Relaxed surfaces of BaO (P63/mmc)

Miller indices refer to the conventional cell with roughly a = 3.9 Å, c = 13.0 Å. A slab's termination, or an adsorbate's site, needn't be the most stable one. Unless it was free, the lattice is the bulk crystal's, which may come from another functional.

A (11-28) slab (36 Ba and 36 O atoms), relaxed in r2SCAN:
72
Lattice="6.6654 0 0 0 20.1897 0 0 0 25.784" pbc="T T F"
Ba 3.253 8.803 7.955
Ba 3.413 18.898 7.955
Ba 1.389 3.727 8.052
Ba 5.277 13.822 8.052
O 2.446 1.071 8.211
O 2.214 6.135 8.221
O 4.219 11.166 8.211
O 4.451 16.23 8.221
Ba 4.52 2.111 9.242
O 5.919 4.42 9.21
Ba 0.123 7.133 9.164
Ba 2.145 12.206 9.242
O 0.746 14.515 9.21
Ba 6.542 17.228 9.164
O 1.294 9.558 9.258
O 5.371 19.653 9.258
O 4.452 8.27 10.192
O 2.214 18.365 10.192
Ba 1.067 0.594 10.288
Ba 3.547 5.715 10.32
Ba 5.599 10.689 10.288
Ba 3.118 15.81 10.32
O 2.343 3.318 10.416
O 4.323 13.413 10.416
O 1.065 6.788 11.554
O 5.6 16.882 11.554
O 5.459 1.704 11.652
Ba 0.087 4.227 11.692
Ba 2.291 9.269 11.672
O 1.207 11.799 11.652
Ba 6.578 14.322 11.692
Ba 4.375 19.364 11.672
O 2.139 0.194 12.844
O 4.527 10.289 12.844
Ba 3.333 2.76 12.892
O 4.527 5.326 12.94
Ba 5.626 7.807 12.892
Ba 3.333 12.855 12.892
O 2.139 15.421 12.94
Ba 1.04 17.902 12.892
Ba 6.578 1.292 14.092
O 1.207 3.815 14.132
Ba 2.291 6.345 14.112
Ba 0.087 11.387 14.092
O 5.459 13.91 14.132
Ba 4.375 16.44 14.112
O 1.065 8.827 14.23
O 5.6 18.921 14.23
O 4.323 2.202 15.368
O 2.343 12.297 15.368
Ba 5.599 4.926 15.496
Ba 3.547 9.899 15.464
Ba 1.067 15.02 15.496
Ba 3.118 19.994 15.464
O 4.452 7.344 15.591
O 2.214 17.439 15.591
Ba 2.145 3.409 16.542
O 1.294 6.056 16.526
Ba 4.52 13.504 16.542
O 5.371 16.151 16.526
O 0.746 1.099 16.574
Ba 0.123 8.481 16.62
O 5.919 11.194 16.574
Ba 6.542 18.576 16.62
O 4.219 4.449 17.573
O 2.214 9.479 17.563
O 2.446 14.543 17.573
O 4.451 19.574 17.563
Ba 5.277 1.792 17.732
Ba 1.389 11.887 17.732
Ba 3.253 6.811 17.829
Ba 3.413 16.906 17.829
